Relaxed structures from a DFT study of P on N's site in GaAl7N8 (Cm)

They can include metastable forms and reference structures, such as a clean host or a free molecule. Learned potentials proposed many of the starting structures, and made any amorphous part.

A periodic cell (Al28Ga4N31P), relaxed in r2SCAN:
64
Lattice="-5.0094 -6.2314 -5.3961 5.0094 -6.2314 5.3961 -5.0098 -6.2314 5.3975" pbc="T T T"
Al -5.027 -7.812 -2.72
Al -2.61 -6.231 -2.075
N -4.485 -6.231 -1.858
N -4.379 -9.337 -1.838
Al -2.489 -9.336 -1.796
Al -2.489 -3.126 -1.796
Ga -5.031 -9.372 -0.018
N -1.907 -9.416 0.014
N -6.961 -9.332 -0.009
Al 0.001 -9.333 0.012
Al -4.946 -6.231 0.007
P -1.919 -6.231 -0.009
Al 0.001 -3.129 0.012
N -1.907 -3.046 0.014
Al -7.521 -10.886 0.85
N -4.401 -10.946 0.911
Al -2.513 -10.944 0.901
N 0.611 -10.873 0.905
N 0.692 -7.855 0.949
N 0.692 -4.607 0.949
N 0.611 -1.589 0.905
Al -2.598 -8.012 1.036
N -4.462 -7.807 0.955
Al -2.598 -4.45 1.036
N -6.91 -14.046 2.62
N -6.91 -10.878 2.62
Al -5.008 -14.002 2.692
N -1.901 -14.032 2.687
Al -5.008 -10.923 2.692
N -1.901 -10.892 2.687
Al -0.018 -10.882 2.676
Al -5.033 -7.796 2.737
Al 0.007 -7.799 2.698
Al 0.007 -4.663 2.698
N -1.902 -7.843 2.764
N -1.901 -4.618 2.764
N -4.301 -12.463 3.512
N -4.433 -15.557 3.605
Al -2.529 -15.539 3.624
Al -2.425 -12.462 3.583
N -4.433 -9.368 3.606
Al -2.529 -9.386 3.625
N 0.63 -9.357 3.558
N -4.383 -6.231 3.553
Al -2.489 -6.231 3.578
N 0.576 -6.231 3.59
Al 2.482 -6.231 3.601
Ga -4.751 -12.462 5.395
N -1.873 -12.463 5.408
N -1.952 -9.362 5.387
Ga -0.022 -9.321 5.378
N -1.914 -6.231 5.383
Al -0.012 -6.231 5.389
N 3.055 -6.231 5.389
Al -2.511 -7.808 6.246
Al -2.443 -14.027 6.331
Al -2.443 -10.898 6.331
N 0.609 -7.747 6.307
Al 2.497 -7.75 6.298
N 0.548 -10.887 6.352
N -1.901 -14.013 8.132
N -1.901 -10.911 8.132
Al -0.023 -10.898 8.133
Ga -0.005 -12.463 10.786

A periodic cell (Al28Ga4N31P, charge +2, atomic moments summing to 1.3 μB), relaxed in r2SCAN:
64
Lattice="-5.0094 -6.2314 -5.3961 5.0094 -6.2314 5.3961 -5.0098 -6.2314 5.3975" pbc="T T T"
Al -5.026 -7.817 -2.723
Al -2.613 -6.231 -2.149
N -4.381 -9.336 -1.841
Al -2.497 -9.337 -1.812
N -4.471 -6.231 -1.842
Al -2.497 -3.125 -1.811
N -6.918 -12.462 0.003
Ga -5.025 -9.37 -0.03
N -1.903 -9.373 0.006
N -6.957 -9.321 0.003
Al -5.001 -6.231 -0.008
P -1.92 -6.231 -0.038
N -1.903 -3.089 0.006
Al -7.517 -10.883 0.847
N -4.394 -10.936 0.904
Al -2.514 -10.947 0.901
N 0.614 -10.874 0.907
N -4.439 -7.777 0.941
N 0.65 -7.846 0.943
N 0.65 -4.616 0.943
N 0.614 -1.589 0.907
Al -2.615 -8.067 1.116
Al -2.614 -4.395 1.116
N -6.908 -14.051 2.624
N -6.908 -10.874 2.624
Al -5.011 -14.024 2.674
N -1.906 -14.031 2.684
Al -5.011 -10.901 2.675
N -1.905 -10.894 2.684
Al -0.016 -10.877 2.673
Al -5.033 -7.784 2.746
Al 0.005 -7.795 2.721
Al 0.005 -4.667 2.721
N -1.897 -7.836 2.785
N -1.897 -4.626 2.785
N -4.338 -12.463 3.506
N -4.428 -15.563 3.599
Al -2.527 -15.531 3.638
Al -2.43 -12.462 3.561
N -4.428 -9.362 3.6
Al -2.527 -9.393 3.639
N 0.628 -9.357 3.555
N -4.382 -6.231 3.559
Al -2.495 -6.231 3.61
N 0.58 -6.231 3.59
Al 2.481 -6.231 3.597
Al -5.001 -15.581 5.397
Ga -4.613 -12.463 5.381
N -1.918 -12.462 5.401
N -1.948 -9.373 5.399
Al -5.001 -9.344 5.397
Ga -0.015 -9.324 5.367
Ga -5.008 -6.231 5.392
Al -0.008 -6.231 5.388
N 3.064 -6.231 5.382
Al -2.508 -7.81 6.243
Al -2.447 -14.032 6.338
Al -2.447 -10.893 6.338
N 0.57 -10.917 6.337
N 0.615 -7.758 6.3
Al 2.495 -7.746 6.297
N -1.904 -14.014 8.124
N -1.904 -10.911 8.124
Al -0.023 -10.91 8.142

A periodic cell (Al28Ga4N31P, charge +4), relaxed in r2SCAN:
64
Lattice="-5.0094 -6.2314 -5.3961 5.0094 -6.2314 5.3961 -5.0098 -6.2314 5.3975" pbc="T T T"
Al -5.044 -7.908 -2.738
Al -3 -5.925 -2.282
N -4.393 -9.37 -1.82
N -4.771 -6.19 -1.832
Al -2.534 -9.423 -1.719
P -1.493 -6.757 -0.952
N -6.919 -9.317 -0.059
Al -5.022 -12.453 0.008
N -6.921 -12.446 -0.001
N -1.907 -9.482 0.043
Ga -4.993 -9.373 0.008
Al 0.002 -9.36 0.009
N -1.905 -3.108 -0.011
Al -4.999 -6.234 0.089
Al -7.522 -10.844 0.777
Al -2.569 -10.984 0.935
N 0.611 -10.89 0.926
N -4.341 -7.752 0.916
N 0.625 -1.587 0.937
N -4.439 -10.959 0.975
Al -2.484 -8.017 0.987
N 0.703 -7.893 0.982
N 0.664 -4.6 0.966
Al -2.589 -4.443 1.015
N -7.008 -10.748 2.553
Al -0.126 -10.711 2.619
Al -4.971 -14.08 2.691
N -1.932 -14.047 2.676
N -1.976 -10.861 2.717
Al -5.133 -10.844 2.704
Al -4.982 -7.774 2.737
N -1.886 -7.801 2.712
Al 0.014 -7.755 2.728
N -1.898 -4.676 2.687
Al 0.004 -4.694 2.721
N -6.987 -13.929 2.924
N -4.417 -15.575 3.613
Al -2.519 -15.565 3.597
Al -1.859 -12.459 3.582
N -4.442 -9.356 3.615
Al -2.56 -9.335 3.637
N 0.608 -9.317 3.583
Al 2.497 -9.277 3.585
N -4.372 -6.229 3.583
Al -2.495 -6.238 3.588
N 0.6 -6.221 3.616
Al 2.505 -6.221 3.607
N -4.971 -12.478 3.766
N -2.004 -12.45 5.448
Al -5.005 -9.352 5.401
N -1.944 -9.3 5.432
Ga -0.016 -9.316 5.388
N 3.043 -6.253 5.406
Ga 4.98 -6.234 5.399
Ga -4.208 -12.475 5.51
Al -2.527 -7.742 6.25
N 0.605 -10.931 6.324
Al 2.481 -7.77 6.288
N 0.586 -7.746 6.347
Al -2.416 -14.12 6.38
Al -2.44 -10.796 6.391
N -1.853 -13.983 8.126
N -1.869 -10.886 8.138
Al 0.008 -10.92 8.149

A periodic cell (Al28Ga4N31P, charge -2), relaxed in r2SCAN:
64
Lattice="-5.0094 -6.2314 -5.3961 5.0094 -6.2314 5.3961 -5.0098 -6.2314 5.3975" pbc="T T T"
Al -5.004 -7.802 -2.706
Al -2.552 -6.254 -2.029
N -4.354 -9.334 -1.832
Al -2.449 -9.338 -1.832
N -4.42 -6.247 -1.85
Al -2.453 -3.117 -1.773
N -1.779 -9.424 -0.128
N -1.974 -12.389 0.046
Ga -0.032 -12.427 0.007
Ga -4.986 -9.369 0.023
N -6.938 -9.335 -0.002
Al -4.959 -6.206 -0.012
Al -0.015 -3.121 0.045
N -1.917 -3.042 0.048
P -1.963 -6.357 0.075
N -4.481 -11.013 0.892
Al -7.482 -10.891 0.869
N 0.66 -10.865 0.907
N 0.744 -7.854 0.941
N -4.547 -7.737 0.938
N 0.604 -1.573 0.914
Al -2.567 -10.738 1.029
N 0.677 -4.611 0.954
Al -2.588 -4.479 1.021
Al -2.666 -8.26 1.174
N -6.891 -14.048 2.572
Al -4.993 -14.008 2.669
N -1.881 -14.043 2.696
N -6.901 -10.888 2.654
Al -4.994 -10.903 2.687
Al 0.041 -10.904 2.683
Al -5.018 -7.804 2.737
Al 0.059 -7.779 2.697
Al 0.028 -4.664 2.71
N -1.783 -11.018 2.757
N -1.781 -7.736 2.832
N -1.879 -4.608 2.759
Al -2.581 -9.392 3.376
N -4.308 -12.466 3.515
N -4.376 -15.556 3.569
Al -2.493 -15.544 3.625
Al -2.423 -12.489 3.602
N 0.674 -9.357 3.55
N -4.378 -6.22 3.558
Al -2.47 -6.213 3.582
N 0.629 -6.211 3.591
Al 2.515 -6.19 3.635
N -4.524 -9.371 3.67
N -1.993 -9.363 5.289
Ga -0.06 -9.323 5.336
Al -4.954 -15.563 5.381
Ga -4.796 -12.474 5.402
N -1.882 -12.457 5.406
Al -0.023 -6.262 5.361
N -1.922 -6.228 5.385
Al -2.52 -7.819 6.196
Al -2.394 -14.016 6.344
Al -2.458 -10.882 6.275
N 0.55 -10.87 6.328
N 0.608 -7.764 6.285
Al 2.498 -7.716 6.305
N -1.886 -10.91 8.072
Al -0.01 -10.891 8.111
N -1.895 -13.993 8.164

A periodic cell (Al28Ga4N31P, charge -1, atomic moments summing to 0.4 μB), relaxed in r2SCAN:
64
Lattice="-5.0094 -6.2314 -5.3961 5.0094 -6.2314 5.3961 -5.0098 -6.2314 5.3975" pbc="T T T"
Al -5.01 -7.806 -2.715
Al -2.573 -6.244 -2.04
N -4.446 -6.24 -1.855
N -4.361 -9.334 -1.838
Al -2.462 -9.334 -1.819
Al -2.467 -3.121 -1.784
N -1.827 -9.427 -0.071
N -1.96 -12.419 0.023
Ga -0.013 -12.443 0
Ga -5.012 -9.369 -0.005
N -6.949 -9.333 -0.006
P -1.953 -6.324 0.05
Al -4.943 -6.221 -0.002
Al 0 -3.125 0.026
N -1.906 -3.048 0.03
N -4.432 -10.971 0.902
Al -7.497 -10.887 0.864
N 0.642 -10.869 0.908
N 0.725 -7.854 0.946
N -4.506 -7.776 0.946
N 0.688 -4.611 0.948
N 0.613 -1.58 0.907
Al -2.529 -10.84 0.96
Al -2.583 -4.475 1.022
Al -2.638 -8.184 1.134
N -6.894 -14.045 2.592
N -6.9 -10.885 2.643
Al -4.995 -14.004 2.68
N -1.886 -14.037 2.689
N -1.835 -10.957 2.723
Al -4.997 -10.912 2.692
Al 0.018 -10.893 2.682
Al -5.025 -7.797 2.738
Al 0.044 -7.785 2.699
Al 0.023 -4.662 2.702
N -1.823 -7.778 2.81
N -1.884 -4.61 2.759
N -4.302 -12.463 3.515
Al -2.548 -9.381 3.498
N -4.398 -15.556 3.584
Al -2.507 -15.541 3.622
Al -2.419 -12.476 3.594
N -4.471 -9.367 3.636
N 0.658 -9.356 3.555
N -4.375 -6.224 3.556
Al -2.471 -6.217 3.582
N 0.611 -6.215 3.593
Al 2.506 -6.206 3.618
N -1.971 -9.361 5.329
Al -4.972 -15.563 5.393
Ga -4.783 -12.47 5.4
N -1.869 -12.46 5.406
Ga -0.038 -9.321 5.357
N -1.91 -6.224 5.387
Al -0.009 -6.241 5.377
Al -2.509 -7.812 6.217
Al -2.414 -14.02 6.337
Al -2.445 -10.89 6.297
N 0.556 -10.877 6.337
N 0.615 -7.754 6.295
Al 2.504 -7.732 6.299
N -1.895 -14.002 8.15
N -1.888 -10.909 8.096
Al -0.011 -10.893 8.119

A periodic cell (Al28Ga4N31P, charge +1, atomic moments summing to 0.7 μB), relaxed in r2SCAN:
64
Lattice="-5.0094 -6.2314 -5.3961 5.0094 -6.2314 5.3961 -5.0098 -6.2314 5.3975" pbc="T T T"
Al -5.023 -7.813 -2.718
Al -2.594 -6.231 -2.113
N -4.38 -9.337 -1.838
Al -2.49 -9.341 -1.8
N -4.465 -6.231 -1.839
Al -2.49 -3.121 -1.8
Ga -5.023 -9.369 -0.02
N -1.905 -9.422 0.008
Al -0.004 -9.355 0.003
N -6.961 -9.323 -0.003
Al -4.982 -6.231 0.003
P -1.951 -6.231 -0.005
Al -0.004 -3.107 0.003
N -1.905 -3.04 0.008
Al -7.519 -10.885 0.848
Al -2.512 -10.951 0.897
N -4.399 -10.943 0.91
N 0.614 -10.876 0.91
N 0.655 -7.851 0.943
N -4.439 -7.788 0.943
N 0.654 -4.612 0.943
N 0.614 -1.586 0.91
Al -2.58 -8.052 1.059
Al -2.581 -4.41 1.059
N -6.909 -14.052 2.621
N -6.909 -10.872 2.621
Al -5.014 -14.021 2.682
N -1.905 -14.024 2.689
Al -5.014 -10.904 2.682
N -1.905 -10.901 2.689
Al -0.013 -10.881 2.679
Al -5.026 -7.788 2.735
Al 0.001 -7.799 2.717
Al 0.001 -4.663 2.717
N -1.901 -7.845 2.775
N -1.901 -4.617 2.775
N -4.342 -12.463 3.519
N -4.431 -15.563 3.603
Al -2.528 -15.535 3.63
Al -2.433 -12.462 3.573
N -4.431 -9.362 3.603
Al -2.528 -9.39 3.63
N 0.629 -9.356 3.558
N -4.384 -6.231 3.556
Al -2.492 -6.231 3.589
N 0.579 -6.231 3.588
Al 2.485 -6.231 3.6
Ga -4.653 -12.463 5.395
N -1.908 -12.462 5.407
N -1.952 -9.37 5.393
Ga -0.014 -9.325 5.376
N -1.912 -6.231 5.388
Al -0.011 -6.231 5.389
N 3.059 -6.231 5.384
Al -2.51 -7.809 6.245
Al -2.448 -14.034 6.335
Al -2.448 -10.891 6.335
N 0.57 -10.905 6.339
N 0.61 -7.751 6.306
Al 2.497 -7.742 6.293
N -1.902 -14.012 8.12
N -1.902 -10.912 8.12
Al -0.017 -10.905 8.132
Ga -0.005 -12.463 10.788

A periodic cell (Al28Ga4N31P, charge +3, atomic moments summing to 0.6 μB), relaxed in r2SCAN:
64
Lattice="-5.0094 -6.2314 -5.3961 5.0094 -6.2314 5.3961 -5.0098 -6.2314 5.3975" pbc="T T T"
Al -5.026 -7.921 -2.771
Al -2.824 -6.228 -2.235
N -4.394 -9.371 -1.814
Al -2.523 -9.364 -1.805
N -4.694 -6.228 -1.846
P -1.563 -6.227 -0.444
Al -5.031 -12.46 0.013
N -1.983 -12.461 0.001
Ga -5.004 -9.38 0.001
N -1.907 -9.378 -0.005
N -6.931 -9.34 -0.039
N -1.907 -3.08 -0.007
Al -4.966 -6.229 0.07
Al -7.548 -10.884 0.791
Al -2.547 -10.941 0.914
N 0.592 -10.873 0.877
N -4.377 -7.759 0.928
N 0.591 -1.583 0.879
N -4.432 -10.961 0.99
Al -2.526 -7.978 1.012
N 0.71 -7.891 0.989
N 0.709 -4.564 0.99
Al -2.526 -4.479 1.012
N -7.057 -14.072 2.585
N -7.055 -10.847 2.585
Al -0.013 -10.767 2.623
Al -5.174 -14.05 2.713
N -1.91 -14.049 2.675
Al -5.171 -10.87 2.712
N -1.908 -10.871 2.678
Al -4.989 -7.784 2.745
N -1.898 -7.808 2.723
Al 0.004 -7.768 2.73
Al 0.004 -4.688 2.731
N -1.899 -4.647 2.724
N -4.439 -15.533 3.599
Al -2.54 -15.545 3.602
Al -1.793 -12.461 3.561
N -4.44 -9.386 3.6
Al -2.54 -9.374 3.602
N 0.615 -9.316 3.582
Al 2.486 -9.324 3.59
N -4.372 -6.229 3.565
Al -2.493 -6.228 3.586
N 0.595 -6.228 3.613
Al 2.502 -6.229 3.599
N -5.125 -12.459 3.902
Al -5.006 -15.567 5.391
N -1.982 -12.459 5.432
Al -5.006 -9.351 5.391
N -1.922 -9.349 5.358
Ga 0.006 -9.307 5.396
N -1.919 -6.229 5.374
Ga 4.966 -6.228 5.376
Ga -4.167 -12.458 5.54
Al -2.539 -7.804 6.187
N 0.632 -10.93 6.325
Al 2.459 -7.75 6.309
Al -2.407 -14.13 6.383
Al -2.408 -10.789 6.384
N 0.575 -7.727 6.387
N -1.858 -14.015 8.135
N -1.859 -10.905 8.136
Al 0.019 -10.905 8.142

A periodic cell (Al28Ga4N31P, charge +3, atomic moments summing to 2 μB), relaxed in r2SCAN:
64
Lattice="-5.0094 -6.2314 -5.3961 5.0094 -6.2314 5.3961 -5.0098 -6.2314 5.3975" pbc="T T T"
Al -5.033 -7.829 -2.719
Al -2.657 -6.231 -2.196
Al -2.502 -9.352 -1.807
N -4.384 -9.341 -1.84
N -4.473 -6.231 -1.827
Ga -5.028 -9.379 -0.033
N -1.898 -9.397 -0.001
N -6.956 -9.33 0.001
P -1.891 -6.231 -0.006
N -1.898 -3.066 -0.001
Al -7.517 -10.889 0.847
Al -2.515 -10.96 0.902
N -4.396 -10.937 0.91
N 0.62 -10.879 0.918
N 0.652 -7.854 0.941
N -4.441 -7.779 0.937
N 0.652 -4.609 0.941
N 0.62 -1.583 0.918
Al -2.634 -8.12 1.099
Al -2.634 -4.342 1.099
N -6.906 -14.043 2.656
Al -5.002 -14.028 2.684
N -1.906 -14.031 2.687
N -6.906 -10.882 2.656
Al -5.002 -10.897 2.684
N -1.906 -10.894 2.687
Al -0.023 -10.864 2.677
Al -5.032 -7.78 2.749
Al 0.011 -7.791 2.716
Al 0.011 -4.671 2.716
N -1.897 -7.824 2.751
N -1.897 -4.638 2.751
N -4.345 -12.462 3.513
N -4.424 -15.57 3.599
Al -2.527 -15.536 3.636
Al -2.431 -12.462 3.565
N -4.423 -9.355 3.599
Al -2.527 -9.389 3.636
N 0.625 -9.352 3.557
Al 2.508 -9.341 3.589
N -4.38 -6.231 3.562
Al -2.498 -6.231 3.604
N 0.582 -6.231 3.588
Al 2.484 -6.231 3.592
Al -4.997 -15.59 5.396
Ga -4.585 -12.463 5.392
N -1.926 -12.462 5.403
Al -0.007 -12.463 5.4
N -1.947 -9.364 5.397
Al -4.997 -9.335 5.396
Ga -0.019 -9.315 5.363
Ga -5.006 -6.231 5.394
N -1.907 -6.231 5.398
Al -0.005 -6.231 5.387
N 3.069 -6.231 5.377
Al -2.507 -7.804 6.243
Al -2.444 -14.037 6.336
Al -2.444 -10.888 6.336
N 0.568 -10.915 6.333
N 0.613 -7.757 6.307
Al 2.494 -7.734 6.299
N -1.902 -14.015 8.118
N -1.902 -10.909 8.118
Al -0.022 -10.914 8.145

A periodic cell (Al28Ga4N31P, charge +6), relaxed in r2SCAN:
64
Lattice="-5.0094 -6.2314 -5.3961 5.0094 -6.2314 5.3961 -5.0098 -6.2314 5.3975" pbc="T T T"
Al -3.537 -6.233 -3.136
Al -5.188 -7.997 -2.652
N -4.378 -9.374 -1.794
N -4.863 -6.229 -1.843
Al -2.506 -9.336 -1.732
Al -2.504 -3.118 -1.731
P -1.585 -6.227 -1.564
N -6.899 -12.46 0.034
Al -4.983 -12.459 0.008
N -1.954 -12.459 0.025
N -1.863 -9.362 0.041
N -6.918 -9.31 0.014
Ga -4.982 -9.331 0.014
N -1.863 -3.095 0.042
Al 0.038 -9.373 0.06
Al -4.988 -6.228 0.069
Al 0.039 -3.083 0.06
Al -7.366 -10.852 0.817
N -4.427 -10.928 0.943
Al -2.541 -10.925 0.899
N -4.363 -7.74 0.943
Al -2.544 -7.994 1.05
N 0.651 -7.869 0.982
N 0.65 -4.589 0.981
Al -2.543 -4.463 1.049
N 0.725 -10.983 1.083
N 0.724 -1.475 1.082
Al -4.864 -14.1 2.705
N -2.033 -14.073 2.709
Al -4.874 -10.817 2.704
N -2.028 -10.846 2.708
Al -0.175 -10.694 2.745
Al -5.008 -7.764 2.749
N -1.881 -7.783 2.739
N -1.881 -4.674 2.739
N -7 -13.8 2.809
N -6.992 -11.113 2.808
Al 0.022 -7.754 2.753
Al 0.022 -4.705 2.752
Al -1.913 -12.459 3.6
Al -2.545 -9.313 3.649
N 0.633 -9.315 3.603
N -4.374 -6.227 3.601
Al -2.494 -6.228 3.61
N 0.616 -6.229 3.629
Al 2.509 -6.227 3.608
N -4.427 -15.608 3.663
Al -2.545 -15.608 3.651
N -4.889 -12.46 3.664
N -4.427 -9.311 3.663
N -1.909 -9.379 5.409
Ga 0.027 -9.358 5.41
Ga 4.962 -6.227 5.365
Ga -4.372 -12.46 5.511
N -2.015 -12.46 5.463
Al -2.356 -7.837 6.21
N 0.646 -10.948 6.34
N 0.582 -7.761 6.338
Al 2.469 -7.763 6.293
Al -2.451 -14.072 6.396
Al -2.452 -10.847 6.396
Al 0 -10.923 8.145
N -1.875 -14.057 8.153
N -1.876 -10.86 8.153

A periodic cell (Al28Ga4N31P, charge +5, atomic moments summing to 0.5 μB), relaxed in r2SCAN:
64
Lattice="-5.0094 -6.2314 -5.3961 5.0094 -6.2314 5.3961 -5.0098 -6.2314 5.3975" pbc="T T T"
Al -3.54 -6.227 -3.242
Al -5.17 -7.977 -2.643
N -4.796 -6.228 -1.875
N -4.362 -9.357 -1.778
Al -2.49 -9.343 -1.741
P -1.653 -6.23 -1.679
Al -2.49 -3.114 -1.741
Al -4.98 -12.46 0.027
N -1.961 -12.459 0.03
N -6.914 -9.269 0.01
Ga -4.963 -9.3 0.034
N -1.855 -9.337 0.044
N -1.855 -3.119 0.045
N -6.909 -12.46 0.06
Al 0.042 -9.369 0.061
Al -4.944 -6.228 0.053
Al 0.042 -3.088 0.061
Ga 0.076 -6.228 0.284
Al -7.353 -10.814 0.801
N -4.424 -10.923 0.949
Al -2.538 -10.904 0.903
Al -2.461 -7.88 1.042
N 0.64 -7.867 1.008
N -4.313 -7.732 0.95
Al -2.461 -4.576 1.043
N 0.64 -4.59 1.008
N 0.718 -10.973 1.058
N 0.718 -1.483 1.057
Al -4.893 -14.092 2.714
N -2.017 -14.061 2.711
N -6.969 -13.865 2.723
N -6.97 -11.056 2.723
N -2.018 -10.859 2.71
Al -4.894 -10.828 2.714
Al -4.997 -7.764 2.73
Al -0.161 -10.71 2.753
N -1.869 -7.8 2.794
Al 0.028 -7.774 2.793
N -1.869 -4.656 2.794
Al 0.028 -4.683 2.794
Al -2.547 -15.589 3.648
Al -1.928 -12.46 3.634
Al -2.547 -9.33 3.647
N 0.647 -9.331 3.619
N -4.369 -6.228 3.594
Al -2.486 -6.228 3.628
N 0.619 -6.229 3.645
Al 2.514 -6.228 3.609
N -4.43 -15.605 3.662
N -4.947 -12.46 3.701
N -4.43 -9.315 3.662
Ga 4.949 -6.228 5.343
N -1.905 -9.419 5.406
Ga 0.045 -9.388 5.431
N -1.877 -12.46 5.473
Al -2.345 -7.874 6.198
N 0.697 -10.956 6.346
N 0.585 -7.764 6.345
Al 2.471 -7.783 6.3
Al -2.475 -14.001 6.36
Al -2.474 -10.919 6.36
N -1.875 -14.046 8.136
N -1.875 -10.874 8.136
Al 0.013 -10.924 8.126

A periodic cell (Al28Ga4N31P), relaxed in r2SCAN:
64
Lattice="-5.0094 -6.2314 -5.3961 5.0094 -6.2314 5.3961 -5.0098 -6.2314 5.3975" pbc="T T T"
Al -5.007 -7.777 -2.704
N -4.384 -9.347 -1.877
Al -2.511 -9.334 -1.841
Al -2.513 -6.212 -1.798
Al -2.483 -3.127 -1.793
N -4.422 -6.259 -1.723
N -6.878 -9.311 -0.029
Ga -4.941 -9.322 -0.038
N -1.97 -9.295 -0.034
N -1.96 -6.217 0.008
Ga -0.014 -6.188 -0.002
N -1.901 -3.123 0.013
Al 0.001 -3.145 0.007
Al -5.01 -6.249 0.057
Al -7.178 -10.912 0.899
N -4.387 -10.932 0.912
Al -2.453 -10.897 0.9
P 0.625 -10.909 0.906
N -4.39 -7.767 0.934
Al -2.519 -7.766 0.916
N 0.611 -7.76 0.905
Al -2.516 -4.666 0.914
N 0.62 -4.642 0.923
N 0.616 -1.648 0.915
N -6.919 -13.992 2.691
Al -5.02 -13.98 2.665
N -1.892 -14.011 2.698
N -6.817 -10.906 2.746
Al -4.935 -10.903 2.725
Al -5.02 -7.817 2.678
N -1.891 -7.801 2.696
Al 0.004 -7.803 2.69
N -1.909 -4.666 2.705
Al -0.009 -4.67 2.689
N -1.972 -10.898 2.756
Al -0.102 -10.906 2.957
N -4.419 -15.526 3.532
N -4.379 -6.272 3.494
Al -2.507 -15.568 3.594
N -4.384 -12.472 3.571
Al -2.508 -12.483 3.62
N -4.415 -9.334 3.612
Al -2.53 -9.322 3.617
N 0.625 -9.324 3.627
Al -2.477 -6.237 3.596
N 0.596 -6.229 3.554
Al 2.479 -6.237 3.556
Al -5.106 -15.367 5.266
Ga -5.103 -6.42 5.276
N -1.902 -12.461 5.413
N -1.955 -9.343 5.409
Ga -0.01 -9.326 5.447
N -1.805 -6.271 5.367
Al 0.084 -6.25 5.362
N 2.981 -6.267 5.362
Al -2.502 -14.029 6.291
Al -2.5 -10.906 6.306
N 0.606 -10.933 6.331
Al -2.502 -7.77 6.289
Al 2.498 -7.81 6.309
N 0.628 -7.749 6.323
N -1.91 -14.033 8.088
N -1.892 -10.905 8.101
Al 0.007 -10.904 8.11

A periodic cell (Al28Ga4N31P, charge +2), relaxed in r2SCAN:
64
Lattice="-5.0094 -6.2314 -5.3961 5.0094 -6.2314 5.3961 -5.0098 -6.2314 5.3975" pbc="T T T"
Al -5.029 -7.768 -2.7
Al -2.499 -9.351 -1.899
N -4.404 -9.348 -1.889
N -4.435 -6.233 -1.77
Al -2.528 -6.231 -1.782
Al -2.479 -3.126 -1.763
Al -0.219 -9.06 -0.175
N -1.942 -12.457 0.009
Ga -4.599 -9.32 -0.048
N -2.082 -9.322 -0.02
N -1.985 -6.219 0.013
Ga -0.043 -6.144 0
N -1.884 -3.117 0.028
Al 0.009 -3.102 0.019
N -7.515 -9.616 0.152
N -4.574 -10.961 0.93
Al -2.486 -10.931 0.924
N -4.426 -7.765 0.928
N 0.502 -7.721 0.907
Al -2.524 -4.66 0.916
N 0.609 -4.611 0.927
N 0.608 -1.572 0.923
Al -6.704 -11.064 0.992
Al -2.522 -7.729 0.953
Al -5.021 -13.96 2.644
N -6.923 -13.992 2.688
N -1.893 -10.913 2.703
Al -5.036 -7.82 2.69
N -1.899 -7.803 2.708
Al -0.015 -7.785 2.7
N -1.926 -4.677 2.724
Al -0.03 -4.681 2.683
N -1.906 -14.074 2.762
N -6.791 -10.929 2.825
Al -4.918 -10.895 2.853
Al 0.006 -10.851 2.886
N -4.526 -15.527 3.502
N -4.383 -6.263 3.472
N 0.627 -6.223 3.549
Al -2.639 -15.629 3.588
N -4.354 -12.475 3.584
Al -2.478 -12.506 3.627
N -4.379 -9.318 3.624
Al -2.49 -9.33 3.62
N 0.633 -9.294 3.631
Al -2.487 -6.249 3.599
Al 2.513 -6.244 3.569
Al 0.104 -6.359 5.303
Ga -4.981 -6.303 5.273
N -1.927 -12.539 5.426
Al -0.029 -12.472 5.423
N -1.951 -9.383 5.415
Ga -0.004 -9.344 5.449
N -1.775 -6.351 5.355
P -4.037 -16.874 6.169
Al -2.631 -14.047 6.349
Al -2.516 -10.944 6.3
N 0.599 -10.95 6.313
Al -2.506 -7.808 6.291
N 0.674 -7.765 6.321
Al 2.545 -7.818 6.336
N -1.918 -14.052 8.094
N -1.909 -10.927 8.088
Al -0.025 -10.915 8.072

A periodic cell (Al28Ga4N31P, charge +2, atomic moments summing to 1.3 μB), relaxed in r2SCAN:
64
Lattice="-5.0094 -6.2314 -5.3961 5.0094 -6.2314 5.3961 -5.0098 -6.2314 5.3975" pbc="T T T"
Al -5.019 -7.773 -2.691
N -4.394 -9.346 -1.878
Al -2.515 -9.344 -1.853
Al -2.512 -6.23 -1.784
Al -2.483 -3.113 -1.777
N -4.419 -6.266 -1.722
Ga -4.938 -9.297 -0.058
N -6.926 -9.323 -0.022
N -1.97 -9.326 -0.024
N -1.955 -6.228 0.013
Ga -0.021 -6.187 -0.003
N -1.896 -3.113 0.019
Al -0.005 -3.139 0.004
Al -5.014 -6.248 0.061
Al -6.922 -10.915 0.928
N -4.48 -10.933 0.918
Al -2.522 -10.895 0.906
P 0.717 -10.881 0.927
N -4.396 -7.773 0.93
Al -2.517 -7.768 0.924
N 0.606 -7.811 0.908
Al -2.513 -4.666 0.911
N 0.62 -4.641 0.926
N 0.61 -1.588 0.917
N -6.917 -13.998 2.694
Al -5.02 -13.974 2.652
N -1.895 -14.016 2.701
N -1.946 -10.9 2.722
Al -5.021 -7.823 2.675
N -1.896 -7.798 2.698
Al -0.008 -7.807 2.7
N -1.912 -4.667 2.704
Al -0.019 -4.673 2.689
N -6.828 -10.907 2.772
Al -4.928 -10.903 2.773
Al -0.089 -10.909 3.022
N -4.423 -15.533 3.512
N -4.385 -6.258 3.492
Al 2.476 -6.229 3.544
Al -2.517 -15.575 3.573
N -4.377 -12.477 3.579
Al -2.498 -12.492 3.62
N -4.407 -9.331 3.618
Al -2.519 -9.315 3.616
N 0.627 -9.32 3.623
Al -2.483 -6.231 3.579
N 0.592 -6.232 3.553
Al -5.14 -15.333 5.19
Ga -5.13 -6.434 5.216
Al 0.08 -6.275 5.34
N -1.905 -12.467 5.412
N -1.957 -9.345 5.407
N -1.843 -6.267 5.37
N 2.99 -6.237 5.376
Ga -0.012 -9.332 5.452
Al -2.502 -14.019 6.305
Al -2.499 -10.908 6.302
N 0.609 -10.935 6.319
Al -2.497 -7.781 6.299
Al 2.499 -7.812 6.319
N 0.626 -7.746 6.31
N -1.907 -14.03 8.095
N -1.898 -10.907 8.094
Al -0.005 -10.9 8.082
